Relaxed point defects in N2S2O (P21/c)

Each is one defect in a periodic cell, named by the atoms that it adds and removes. Nearby atoms may have rearranged, and its site needn't be the most stable one. Unless it was free, the lattice is the bulk crystal's, which may come from another functional.

O in place of one S atom (N32O17S31, charge +2), loosely relaxed in r2SCAN+rVV10:
80
Lattice="6.7514 0 7.8009 3.3997 8.0546 -7.7524 -3.3997 8.0546 7.7524" pbc="T T T"
S 4.861 8.061 -5.558
N 3.033 8.863 -3.016
S 1.903 10.016 -2.956
N 4.207 8.694 -2.639
N 1.861 3.237 -2.345
N 2.284 11.331 -2.168
S 5.296 9.629 -1.838
S 2.901 4.024 -1.451
S 3.517 11.946 -1.426
N 4.75 11.004 -1.34
O 2.682 7.94 -0.38
O 2.888 9.152 0.079
O 2.482 7.028 0.505
O 7.534 6.99 0.463
S -0.018 2.09 0.645
S -0.048 10.307 0.684
N 0.77 3.389 1
N 0.837 11.523 1.104
N 5.91 4.646 1.35
O 6.82 9.187 1.313
N 0.337 0.77 1.398
S 6.932 7.781 1.505
N 0.117 8.975 1.477
S 4.892 5.801 1.588
N 5.438 7.242 1.842
N 3.083 3.331 2.062
S 3.755 1.942 2.282
N 3.052 11.182 2.313
S 1.545 3.731 2.383
N 2.842 0.704 2.461
N 8.37 4.989 2.483
O 1.512 5.146 2.539
S 1.025 8.138 2.461
S 1.544 11.744 2.547
S 3.538 9.734 2.612
O 1.666 13.151 2.736
N 7.723 7.556 2.908
N 2.452 8.642 2.867
S 8.589 6.309 3.28
O 1.026 2.914 3.442
O 0.873 10.98 3.566
O 5.707 13.228 4.162
O 5.821 5.086 4.284
S -1.767 9.982 4.588
N -0.884 8.732 4.911
O 5.237 10.965 5.005
O 4.9 2.951 5.097
N 4.26 7.551 5.116
S 3.152 6.463 5.163
S 5.217 12.374 5.213
N 3.942 15.401 5.18
S 5.059 4.357 5.267
N 3.563 4.979 5.393
S 5.737 7.984 5.431
S 3.028 14.16 5.391
N 3.691 12.768 5.597
N 1.379 8.916 6.051
S -0.146 8.439 6.319
S 1.954 10.34 6.326
N 6.628 7.077 6.367
O -0.112 7.024 6.484
N 0.958 11.517 6.517
N 6.002 12.655 6.599
N 5.691 4.58 6.741
S 6.826 13.941 6.933
S 6.653 5.733 7.17
O -0.737 9.235 7.364
O 4.093 6.937 8.049
N 2.306 4.704 8.935
O 3.509 9.172 8.882
S 1.352 5.918 9.115
S 3.511 7.76 9.077
S 3.729 4.097 9.207
S 3.98 12.197 9.347
N 1.973 7.326 9.353
N 4.755 4.882 10.114
N 4.212 7.482 10.51
S 4.997 6.195 10.922
S 1.982 7.977 13.107
N 3.085 7.207 13.932

O in place of one S atom (N32O17S31, charge -2), loosely relaxed in r2SCAN+rVV10:
80
Lattice="6.7514 0 7.8009 3.3997 8.0546 -7.7524 -3.3997 8.0546 7.7524" pbc="T T T"
S 4.443 8.074 -5.593
O 1.703 9.422 -2.932
N 2.519 8.529 -2.845
N 1.958 12.15 -1.921
S 2.825 4.195 -1.84
N 4.769 8.875 -1.562
S 5.434 10.355 -1.567
N 4.541 11.593 -1.281
S 3.315 8.416 -1.194
O 3.328 6.995 -0.918
O 2.627 9.278 -0.257
O 7.477 6.781 0.328
S -0.047 2.337 0.595
S 0.005 10.173 0.577
N 0.836 11.413 1.043
N 0.84 3.538 1.1
O 6.827 9.006 1.145
N 0.121 0.95 1.286
N 5.793 4.494 1.304
S 6.903 7.601 1.362
N 0.149 8.845 1.377
S 4.814 5.69 1.467
N 5.404 7.117 1.715
N 3.037 11.135 2.236
N 3.021 3.118 2.341
S 1.132 7.981 2.263
S 3.586 9.688 2.461
S 1.522 11.619 2.476
N 2.48 0.496 2.599
S 3.513 1.658 2.618
S 1.506 3.649 2.56
N 2.573 8.517 2.611
O 1.568 13.025 2.716
N 7.691 7.383 2.75
O 1.628 5.044 2.852
S 8.562 6.136 3.107
O 0.807 2.816 3.497
O 0.883 10.793 3.474
O 5.932 5.339 4.224
O 5.705 13.155 4.232
S -1.786 9.899 4.507
O 5.299 3.078 4.929
N -0.937 8.707 5.077
O 4.88 10.986 5.051
N -1.571 11.311 5.122
S 5.319 4.477 5.206
N 4.193 7.58 5.244
N 4.201 15.574 5.226
S 3.215 6.371 5.323
S 5.051 12.392 5.268
S 3.117 14.458 5.279
N 3.803 4.927 5.484
S 5.633 8.144 5.543
N 3.572 12.975 5.541
S -0.044 4.561 6.023
N 1.285 9.084 6.202
S 1.858 10.541 6.312
N 0.852 11.725 6.314
N 6.673 15.062 6.335
N 6.649 7.259 6.364
S -0.24 8.676 6.531
N 6.026 4.663 6.639
N 5.798 12.561 6.678
O -0.238 7.325 6.971
S 6.872 13.659 6.995
S 6.871 5.906 7.096
O -0.838 9.653 7.406
O 4.232 6.679 8.155
O 3.421 8.909 8.784
N 2.525 4.346 9.129
S 1.499 5.513 9.065
S 3.515 7.515 9.093
N 2.012 6.984 9.294
S 3.846 11.991 9.305
S 3.922 3.842 9.649
N 4.897 12.847 10.116
N 4.852 4.813 10.46
N 4.182 7.42 10.553
S 5.028 6.211 11.114
S 2.277 7.963 13.306

O in place of one S atom (N32O17S31, charge +1, atomic moments summing to 0.7 μB), loosely relaxed in r2SCAN+rVV10:
80
Lattice="6.7514 0 7.8009 3.3997 8.0546 -7.7524 -3.3997 8.0546 7.7524" pbc="T T T"
S 4.792 8.04 -5.636
N 3.09 8.878 -2.963
S 1.933 10.026 -2.975
N 4.244 8.734 -2.561
N 1.843 3.233 -2.441
N 2.333 11.332 -2.202
S 5.35 9.658 -1.767
S 2.881 4.056 -1.58
S 3.546 11.962 -1.443
N 4.779 11.029 -1.314
O 2.638 7.939 -0.366
O 2.95 9.137 0.093
O 7.55 6.874 0.458
O 2.465 7.029 0.535
S -0.065 2.145 0.643
S 0.007 10.304 0.632
N 0.747 3.423 1.035
N 0.891 11.518 1.069
O 6.849 9.111 1.209
N 0.278 0.804 1.351
N 5.911 4.579 1.383
N 0.154 8.969 1.42
S 6.944 7.711 1.465
S 4.896 5.742 1.569
N 5.446 7.193 1.793
N 3.066 3.288 2.053
S 3.716 1.881 2.257
N 3.075 11.143 2.33
N 2.782 0.655 2.417
S 1.55 3.712 2.4
S 1.022 8.126 2.434
N 8.362 4.95 2.534
S 1.564 11.714 2.531
O 1.54 5.123 2.602
S 3.541 9.697 2.664
O 1.696 13.118 2.738
N 7.715 7.534 2.878
N 2.443 8.612 2.882
S 8.582 6.289 3.289
O 1.034 2.882 3.456
O 0.86 10.946 3.524
O 5.684 13.326 4.177
O 5.831 5.181 4.286
S -1.797 9.954 4.541
N -0.917 8.706 4.901
O 5.294 11.026 4.948
O 4.941 2.999 5.006
S 5.089 4.399 5.245
S 3.159 6.484 5.206
N 4.252 7.585 5.158
S 5.238 12.426 5.209
N 3.893 15.413 5.23
N 3.596 4.999 5.421
S 5.716 8.03 5.529
S 3.017 14.149 5.457
N 3.72 12.77 5.641
N 1.332 8.928 6.05
S -0.193 8.468 6.317
S 1.916 10.354 6.305
N 6.619 7.089 6.424
N 0.931 11.548 6.444
O -0.163 7.057 6.534
N 6.046 12.68 6.58
N 5.73 4.565 6.711
S 6.824 13.992 6.942
S 6.669 5.727 7.186
O -0.79 9.302 7.328
O 4.093 6.865 8.054
O 3.585 9.147 8.802
N 2.261 4.729 8.98
S 1.344 5.97 9.143
S 3.543 7.743 9.055
S 3.66 4.079 9.291
N 2.005 7.369 9.358
S 3.97 12.117 9.434
N 4.71 4.866 10.173
N 4.244 7.499 10.484
S 4.997 6.197 10.928
S 1.923 8.021 13.16
N 3.044 7.254 13.963

O in place of one S atom (N32O17S31, charge -1, atomic moments summing to 0.6 μB), loosely relaxed in r2SCAN+rVV10:
80
Lattice="6.7514 0 7.8009 3.3997 8.0546 -7.7524 -3.3997 8.0546 7.7524" pbc="T T T"
S 4.51 8.045 -5.575
O 1.691 9.557 -2.984
N 2.454 8.632 -2.932
S 2.853 4.159 -1.807
N 1.997 11.983 -1.844
N 4.788 8.853 -1.502
S 5.472 10.297 -1.53
S 3.289 8.43 -1.223
N 4.64 11.561 -1.231
O 3.262 7.002 -1.001
O 2.6 9.278 -0.274
O 7.459 6.77 0.303
S -0.038 2.285 0.636
S -0.006 10.198 0.591
N 0.824 3.498 1.133
O 6.84 9.013 1.089
N 0.819 11.438 1.066
N 0.141 0.905 1.327
N 5.775 4.508 1.326
S 6.888 7.61 1.324
N 0.154 8.864 1.376
S 4.793 5.703 1.462
N 5.379 7.138 1.661
N 3.036 11.15 2.235
N 3.029 3.137 2.329
S 1.141 7.992 2.251
S 3.593 9.703 2.443
S 3.56 1.68 2.533
S 1.523 11.63 2.496
N 2.551 0.502 2.556
S 1.506 3.617 2.59
N 2.584 8.53 2.592
N 7.66 7.392 2.719
O 1.564 13.034 2.751
O 1.577 5.011 2.89
S 8.538 6.157 3.1
O 0.847 2.749 3.526
O 0.895 10.789 3.487
O 5.944 5.351 4.214
O 5.719 13.213 4.241
S -1.76 9.889 4.508
O 5.299 3.087 4.906
O 4.92 11.021 5.022
N -0.924 8.685 5.068
N -1.55 11.291 5.143
S 5.326 4.486 5.188
N 4.209 7.594 5.235
N 4.135 15.583 5.188
S 3.233 6.389 5.311
S 5.061 12.423 5.252
S 3.084 14.446 5.26
N 3.809 4.944 5.461
S 5.656 8.149 5.537
N 3.566 12.979 5.508
S -0.031 4.429 5.986
N 1.296 9.036 6.209
S 1.874 10.489 6.324
N 0.879 11.679 6.338
N 6.588 15.135 6.341
N 6.66 7.253 6.367
S -0.234 8.63 6.525
N 6.021 4.659 6.629
N 5.78 12.608 6.676
O -0.235 7.27 6.94
S 6.778 13.758 7.041
S 6.865 5.897 7.096
O -0.833 9.594 7.415
O 4.215 6.675 8.174
O 3.462 8.922 8.821
S 1.486 5.558 9.142
S 3.532 7.526 9.118
N 2.503 4.392 9.171
N 2.019 7.022 9.34
S 3.824 11.995 9.329
S 3.909 3.858 9.627
N 4.883 12.86 10.121
N 4.867 4.8 10.455
N 4.196 7.401 10.582
S 5.032 6.188 11.126
S 2.201 8.009 13.272

N in place of one O atom (N33O15S32, charge -1), loosely relaxed in r2SCAN+rVV10:
80
Lattice="6.7514 0 7.8009 3.3997 8.0546 -7.7524 -3.3997 8.0546 7.7524" pbc="T T T"
S 4.578 7.952 -5.598
S 1.65 9.915 -2.965
N 2.504 8.702 -2.462
N 1.918 11.322 -2.363
S 2.939 4.119 -1.701
S 3.002 12.202 -1.616
N 4.828 8.976 -1.514
S 5.415 10.422 -1.4
N 4.441 11.632 -1.345
S 3.315 8.551 -1.074
O 3.387 7.143 -0.799
N 2.71 9.514 -0.069
O 7.565 6.753 0.445
S -0.012 2.183 0.635
S -0.318 10.23 0.852
N 0.831 3.406 1.141
O 7.02 9.046 1.116
N 0.658 11.467 1.107
N 0.19 0.807 1.322
N 5.756 4.607 1.429
S 7.004 7.653 1.422
N 0.046 8.814 1.425
S 4.831 5.845 1.561
S 3.418 9.64 1.561
N 5.482 7.251 1.755
N 3.044 11.103 2
S 1.155 7.933 2.102
N 3.043 3.07 2.307
N 2.618 8.515 2.382
S 1.574 11.634 2.409
N 2.611 0.433 2.529
S 3.607 1.62 2.472
S 1.522 3.529 2.593
N 8.232 4.851 2.569
O 1.732 13.046 2.654
N 7.74 7.475 2.848
O 1.564 4.915 2.92
S 8.527 6.19 3.293
O 0.892 2.633 3.53
O 1.023 10.861 3.509
O 5.861 5.344 4.304
O 5.833 13.336 4.283
S -1.705 9.963 4.465
N -0.875 8.708 4.917
O 5.118 11.078 4.926
O 5.198 3.074 4.965
N 4.117 7.564 5.233
N -1.49 11.304 5.225
S 5.184 12.466 5.232
S 5.225 4.47 5.259
S 3.129 6.375 5.291
S 3.145 14.43 5.329
N 4.171 15.596 5.274
N 3.704 4.932 5.509
N 3.674 12.972 5.506
S 5.538 8.119 5.615
N 1.374 8.993 6.026
S 1.963 10.431 6.183
S -0.134 8.529 6.334
N 0.98 11.617 6.363
N 6.612 15.167 6.44
N 6.526 7.231 6.471
O -0.088 7.13 6.61
N 5.912 4.629 6.707
N 5.859 12.605 6.683
S 6.74 5.874 7.191
S 6.772 13.788 7.152
O -0.734 9.381 7.334
O 4.025 6.762 8.146
O 3.244 8.986 8.84
S 3.374 7.595 9.127
N 2.451 4.442 9.171
S 1.387 5.568 9.254
N 1.891 7.042 9.431
S 3.913 3.973 9.503
S 3.783 12.064 9.493
N 4.897 4.918 10.305
N 4.113 7.469 10.553
S 5.057 6.299 11.002
S 2.231 8.034 13.368

N in place of one S atom (N33O16S31, charge -1), loosely relaxed in r2SCAN+rVV10:
80
Lattice="6.7514 0 7.8009 3.3997 8.0546 -7.7524 -3.3997 8.0546 7.7524" pbc="T T T"
S 4.527 8.076 -5.457
N 1.721 9.782 -3.027
N 2.399 8.708 -2.758
N 1.748 10.933 -2.489
S 2.881 4.068 -1.656
S 2.808 11.881 -1.653
N 4.745 8.888 -1.595
S 5.337 10.363 -1.463
N 4.335 11.56 -1.37
S 3.228 8.485 -1.337
O 3.218 7.059 -1.139
O 2.633 9.288 -0.282
O 7.619 6.766 0.415
S -0.024 2.235 0.639
S -0.031 10.233 0.662
O 6.914 9.037 1.011
N 0.858 3.463 1.063
N 0.785 11.486 1.135
S 6.96 7.653 1.344
N 0.162 0.89 1.397
N 5.902 4.543 1.37
S 4.893 5.723 1.394
N 0.179 8.883 1.401
N 5.434 7.178 1.584
N 3.066 3.151 2.245
S 1.197 8.002 2.227
N 3.046 11.179 2.221
S 3.624 9.736 2.381
S 3.602 1.704 2.505
S 1.547 3.647 2.513
S 1.54 11.649 2.546
N 2.582 0.539 2.614
N 8.318 4.955 2.613
N 2.639 8.55 2.553
O 1.62 5.051 2.759
N 7.609 7.53 2.805
O 1.595 13.045 2.833
S 8.485 6.341 3.317
O 0.903 2.806 3.479
O 0.946 10.787 3.539
O 5.842 5.366 4.237
O 5.692 13.344 4.251
S -1.721 9.869 4.542
O 5.219 3.095 4.922
N -0.857 8.644 5.002
O 4.961 11.117 4.999
S 5.245 4.492 5.216
N 4.152 7.588 5.239
S 3.164 6.395 5.342
N -1.521 11.231 5.262
S 5.093 12.51 5.263
N 4.111 15.651 5.304
N 3.73 4.947 5.519
S 5.603 8.138 5.532
S 3.077 14.503 5.456
N 3.613 13.044 5.627
N 1.366 8.958 6.16
N 6.606 7.258 6.373
S -0.148 8.474 6.439
S 1.921 10.406 6.361
N 0.918 11.584 6.448
N 5.971 4.66 6.642
O -0.098 7.077 6.715
N 5.887 12.661 6.657
S 6.825 5.902 7.089
S 6.813 13.86 7.059
O -0.772 9.333 7.414
O 4.17 6.74 8.168
O 3.474 8.99 8.86
N 2.434 4.474 9.125
S 3.52 7.589 9.135
S 1.442 5.66 9.155
N 1.998 7.11 9.365
S 3.85 3.92 9.538
S 3.945 12.098 9.522
N 4.839 4.822 10.372
N 4.203 7.421 10.584
S 5.046 6.188 11.077
S 2.18 8.095 13.325
N 3.204 7.176 14.107

S in place of one O atom (N32O15S33, charge +2), loosely relaxed in r2SCAN+rVV10:
80
Lattice="6.7514 0 7.8009 3.3997 8.0546 -7.7524 -3.3997 8.0546 7.7524" pbc="T T T"
S 4.469 8.014 -5.705
S 1.631 9.895 -3.141
N 2.436 8.629 -2.68
N 1.92 11.25 -2.437
S 2.927 4.069 -1.638
S 2.972 12.063 -1.581
N 4.671 8.776 -1.488
S 5.306 10.19 -1.283
S 3.114 8.432 -1.228
N 4.383 11.44 -1.238
O 3.045 7.038 -0.925
O 2.543 9.354 -0.279
O 7.563 6.927 0.476
S 0.135 2.433 0.65
S 0.005 10.414 0.68
N 5.925 4.511 1.147
N 0.842 11.669 1.092
S 4.861 5.639 1.209
N 0.188 1.025 1.276
N 1.071 3.551 1.3
O 6.702 9.07 1.337
S 6.823 7.658 1.469
N 0.208 9.095 1.489
N 5.306 7.081 1.602
N 3.099 11.464 2.177
S 1.238 8.338 2.413
S 3.7 10.042 2.388
N 2.525 0.364 2.487
S 3.654 1.41 2.548
N 8.23 4.861 2.546
S 1.575 11.895 2.513
N 3.244 2.944 2.559
N 2.711 8.863 2.603
S 1.748 3.466 2.723
O 1.595 13.299 2.758
N 7.44 7.394 2.954
S 1.903 5.428 3.112
S 8.329 6.177 3.379
O 1.012 11.038 3.523
O 1.008 2.696 3.686
O 5.648 5.046 4.201
O 5.782 13.202 4.211
S -1.687 9.889 4.551
S 4.952 7.848 4.841
N 3.64 7.035 4.898
N -0.835 8.659 5.025
O 5.214 10.978 5.095
N 4.044 15.458 5.181
N -1.485 11.253 5.271
S 5.233 12.394 5.27
O 5.541 2.914 5.435
S 5.313 4.313 5.391
S 3.087 14.251 5.392
S 2.904 5.758 5.485
N 3.711 12.838 5.608
N 3.782 4.544 5.874
N 6.082 7.513 5.893
N 1.401 8.938 6.164
S 1.964 10.389 6.338
N 0.968 11.575 6.426
S -0.123 8.495 6.462
N 6.147 4.948 6.677
N 5.986 12.683 6.669
O -0.101 7.1 6.761
S 6.621 6.405 6.858
S 6.842 13.95 7.003
O -0.72 9.38 7.436
O 4.075 6.932 8.077
O 3.379 9.125 8.946
N 2.47 4.586 9.021
S 3.477 7.716 9.133
S 1.445 5.739 9.197
S 3.926 4.052 9.288
S 3.96 12.071 9.292
N 1.983 7.181 9.444
N 4.936 4.91 10.151
N 4.241 7.482 10.538
S 5.121 6.251 10.928
S 2.098 7.993 13.108
N 3.164 7.21 13.964

S in place of one O atom (N32O15S33, charge -2), loosely relaxed in r2SCAN+rVV10:
80
Lattice="6.7514 0 7.8009 3.3997 8.0546 -7.7524 -3.3997 8.0546 7.7524" pbc="T T T"
N 3.553 8.75 -6.397
S 4.611 7.885 -5.614
S 1.629 9.88 -3.214
N 2.491 8.643 -2.761
N 1.871 3.196 -2.458
N 1.892 11.258 -2.529
S 2.957 12.123 -1.753
S 2.902 4.049 -1.628
N 4.74 8.899 -1.618
S 5.348 10.34 -1.44
N 4.372 11.555 -1.389
S 3.216 8.481 -1.333
O 3.227 7.082 -1.04
O 2.616 9.359 -0.356
O 7.48 6.805 0.429
S -0.053 10.463 0.649
S -0.129 2.089 0.693
N 0.82 3.3 1.096
N 0.864 11.667 1.095
O 6.76 9.038 1.16
N 5.814 4.512 1.38
S 4.79 5.681 1.412
S 6.828 7.633 1.415
N 0.122 9.104 1.395
N 5.313 7.143 1.656
N 3.083 11.299 2.228
N 3.078 3.028 2.278
S 1.11 8.237 2.255
N 2.633 0.366 2.52
S 1.547 3.434 2.526
S 3.624 9.843 2.464
S 1.579 11.78 2.534
S 3.64 1.565 2.571
N 8.267 4.885 2.558
N 2.577 8.694 2.59
O 1.655 13.17 2.846
S 1.549 5.302 2.911
N 7.527 7.457 2.854
S 8.462 6.261 3.271
O 0.916 2.576 3.518
O 0.942 10.923 3.504
O 5.756 13.362 4.238
O 5.791 5.307 4.307
S -1.781 9.883 4.583
O 5.196 3.046 5.045
N -0.865 8.66 4.965
O 5.129 11.115 5.008
S 5.235 4.447 5.324
N 4.114 7.537 5.329
S 5.174 12.522 5.254
N 4.071 15.613 5.263
S 3.08 14.422 5.377
S 3.144 6.327 5.489
S 5.553 8.096 5.632
N 3.658 12.976 5.568
N 3.745 4.895 5.711
N 1.367 8.917 6.127
N 6.608 7.235 6.427
S -0.151 8.453 6.393
S 1.927 10.357 6.423
N 0.928 11.553 6.482
O -0.108 7.042 6.625
N 6.031 4.616 6.712
N 5.919 12.721 6.664
S 6.826 13.953 7.048
S 6.888 5.866 7.12
O -0.774 9.276 7.398
O 4.212 6.789 8.15
O 3.536 9.048 8.836
S 1.455 5.759 9.043
N 2.427 4.541 9.05
S 3.557 7.644 9.111
N 2.027 7.197 9.317
S 3.84 3.992 9.459
S 3.847 12.046 9.501
N 4.852 4.862 10.288
N 4.217 7.466 10.565
S 5.105 6.232 10.995
S 2.113 8.12 13.294
N 3.171 7.258 14.078

S in place of one O atom (N32O15S33, charge +1, atomic moments summing to 0.7 μB), loosely relaxed in r2SCAN+rVV10:
80
Lattice="6.7514 0 7.8009 3.3997 8.0546 -7.7524 -3.3997 8.0546 7.7524" pbc="T T T"
S 4.451 7.977 -5.684
S 1.622 9.9 -3.161
N 2.43 8.637 -2.695
N 1.921 11.258 -2.466
S 2.893 4.078 -1.642
S 2.985 12.074 -1.63
N 4.672 8.791 -1.533
S 3.122 8.448 -1.252
S 5.32 10.202 -1.349
N 4.399 11.452 -1.299
O 3.06 7.056 -0.941
O 2.561 9.372 -0.298
O 7.588 6.872 0.452
S 0.073 2.349 0.614
S -0.01 10.413 0.703
N 0.838 11.667 1.106
N 0.997 3.49 1.217
N 5.915 4.509 1.225
O 6.765 9.063 1.21
N 0.152 0.954 1.271
S 4.875 5.656 1.251
S 6.863 7.656 1.418
N 0.207 9.095 1.505
N 5.346 7.11 1.577
N 3.1 11.441 2.17
N 3.189 2.935 2.448
S 1.244 8.321 2.408
S 3.705 10.019 2.388
N 2.513 0.342 2.48
S 3.625 1.415 2.497
S 1.585 11.879 2.519
S 1.691 3.463 2.645
N 8.24 4.891 2.602
N 2.717 8.842 2.615
O 1.617 13.283 2.77
N 7.48 7.454 2.9
S 1.833 5.387 3.05
S 8.358 6.24 3.369
O 1.021 11.028 3.535
O 0.971 2.664 3.605
O 5.607 5.105 4.228
O 5.781 13.255 4.22
S -1.701 9.883 4.541
S 4.955 7.917 5.044
N -0.833 8.658 5.004
O 5.212 11.009 5.04
N 3.643 7.078 5.068
N 4.051 15.486 5.209
N -1.496 11.242 5.264
S 5.234 12.42 5.259
O 5.521 2.927 5.368
S 5.311 4.332 5.402
S 3.095 14.278 5.409
S 2.924 5.796 5.605
N 3.717 12.859 5.608
N 3.798 4.556 5.93
N 6.152 7.493 5.981
N 1.387 8.971 6.169
S -0.129 8.493 6.442
S 1.939 10.421 6.368
N 0.936 11.6 6.451
N 6.178 4.894 6.676
O -0.079 7.095 6.725
N 5.994 12.665 6.655
S 6.704 6.339 6.882
S 6.85 13.931 7.015
O -0.755 9.352 7.42
O 4.104 6.896 8.09
O 3.418 9.109 8.903
N 2.454 4.576 9.052
S 3.497 7.702 9.122
S 1.445 5.744 9.196
S 3.901 4.034 9.352
N 2 7.186 9.422
S 3.941 12.06 9.408
N 4.918 4.906 10.192
N 4.245 7.488 10.533
S 5.116 6.253 10.947
S 2.103 8.013 13.176
N 3.173 7.202 14.003

S in place of one O atom (N32O15S33, charge -1, atomic moments summing to 0.7 μB), loosely relaxed in r2SCAN+rVV10:
80
Lattice="6.7514 0 7.8009 3.3997 8.0546 -7.7524 -3.3997 8.0546 7.7524" pbc="T T T"
N 3.54 8.765 -6.406
S 4.591 7.899 -5.614
S 1.639 9.886 -3.218
N 2.485 8.646 -2.753
N 1.886 11.258 -2.524
S 2.942 12.125 -1.734
S 2.901 4.041 -1.613
N 4.732 8.911 -1.617
S 5.337 10.35 -1.457
N 4.365 11.561 -1.386
S 3.208 8.486 -1.324
O 3.224 7.089 -1.024
O 2.612 9.368 -0.35
O 7.488 6.798 0.423
S -0.037 10.461 0.64
S -0.103 2.101 0.671
N 0.832 3.315 1.092
O 6.755 9.03 1.141
N 0.871 11.662 1.101
N 5.827 4.506 1.375
S 4.801 5.666 1.434
S 6.834 7.63 1.403
N 0.12 9.109 1.395
N 5.323 7.127 1.656
N 3.089 11.287 2.234
N 3.084 3.021 2.283
S 1.101 8.24 2.265
S 3.624 9.83 2.449
N 2.623 0.359 2.518
S 3.634 1.55 2.528
S 1.552 3.443 2.525
S 1.586 11.781 2.54
N 8.267 4.893 2.564
N 2.576 8.689 2.585
N 7.536 7.462 2.844
S 1.555 5.317 2.939
O 1.668 13.17 2.85
S 8.444 6.26 3.286
O 0.915 2.583 3.51
O 0.948 10.923 3.507
O 5.75 13.368 4.234
O 5.785 5.304 4.301
S -1.757 9.885 4.569
O 5.185 3.043 5.032
N -0.867 8.653 4.971
O 5.127 11.121 5.003
S 5.229 4.441 5.315
N 4.116 7.533 5.331
N -1.521 11.244 5.294
S 5.173 12.526 5.251
N 4.069 15.615 5.255
S 3.08 14.429 5.39
S 3.142 6.335 5.509
S 5.564 8.086 5.613
N 3.661 12.988 5.576
N 3.742 4.903 5.708
N 1.366 8.917 6.124
N 6.609 7.22 6.421
S -0.151 8.45 6.4
S 1.931 10.358 6.392
N 0.934 11.549 6.477
O -0.109 7.042 6.639
N 6.022 4.609 6.706
N 5.927 12.726 6.658
S 6.872 5.858 7.128
S 6.812 13.965 7.052
O -0.771 9.281 7.399
O 4.212 6.782 8.16
O 3.533 9.044 8.834
N 2.426 4.539 9.059
S 1.451 5.747 9.089
S 3.558 7.643 9.115
N 2.03 7.184 9.327
S 3.85 3.993 9.445
S 3.869 12.045 9.485
N 4.85 4.865 10.292
N 4.215 7.466 10.571
S 5.076 6.224 11.017
S 2.116 8.124 13.273
N 3.165 7.26 14.073

S in place of one N atom (N31O16S33, charge +1), loosely relaxed in r2SCAN+rVV10:
80
Lattice="6.7514 0 7.8009 3.3997 8.0546 -7.7524 -3.3997 8.0546 7.7524" pbc="T T T"
N 3.571 8.864 -6.371
S 4.599 7.986 -5.55
S 1.641 9.937 -3.295
N 2.417 8.691 -2.759
N 1.879 11.294 -2.603
S 5.08 8.834 -1.702
S 2.809 12.228 -1.737
S 2.918 4.02 -1.607
S 3.068 8.526 -1.29
S 5.449 10.826 -1.296
N 4.224 11.74 -1.33
O 3.054 7.142 -0.957
O 2.589 9.51 -0.369
O 7.483 6.742 0.345
S -0.057 2.168 0.663
S -0.058 10.285 0.737
O 6.872 9.019 1.028
N 0.782 3.408 1.136
N 0.832 11.506 1.17
S 6.896 7.621 1.326
N 5.764 4.536 1.387
N 0.18 8.917 1.436
S 4.785 5.734 1.48
N 5.373 7.18 1.63
N 3.016 3.138 2.278
S 1.201 8.036 2.263
N 3.069 11.219 2.31
S 3.609 1.7 2.448
N 2.629 0.502 2.542
N 8.23 4.854 2.522
S 3.644 9.774 2.5
S 1.497 3.591 2.565
N 2.648 8.586 2.563
S 1.544 11.672 2.606
N 7.62 7.461 2.757
O 1.518 4.986 2.863
O 1.578 13.069 2.895
S 8.459 6.218 3.226
O 0.892 2.718 3.549
O 0.94 10.794 3.576
O 5.76 5.231 4.294
O 5.999 13.307 4.27
S -1.736 9.862 4.57
O 5.462 11.01 4.941
N -0.885 8.615 5.003
O 4.93 3.043 5.074
N 4.185 15.415 5.113
N 4.174 7.626 5.234
S 5.399 12.408 5.222
S 3.244 14.184 5.189
S 5.093 4.446 5.299
S 3.12 6.497 5.341
N -1.506 11.212 5.306
N 3.842 12.764 5.447
N 3.611 5.03 5.572
S 5.638 8.089 5.582
N 1.356 8.894 6.136
S 1.942 10.328 6.343
N 6.597 7.157 6.424
S -0.161 8.432 6.43
N 6.571 15.246 6.413
N 0.965 11.527 6.455
N 5.831 4.601 6.721
O -0.117 7.03 6.701
N 6.03 12.622 6.689
S 6.748 5.795 7.159
S 6.783 13.912 7.177
O -0.766 9.288 7.419
O 4.086 6.803 8.116
O 3.459 9.062 8.844
N 2.404 4.57 9.13
S 3.509 7.664 9.117
S 1.418 5.763 9.286
S 3.863 4.03 9.394
N 2 7.202 9.466
S 3.798 12.03 9.459
N 4.911 4.895 10.197
N 4.267 7.483 10.527
S 5.145 6.248 10.927
S 2.175 7.997 13.244
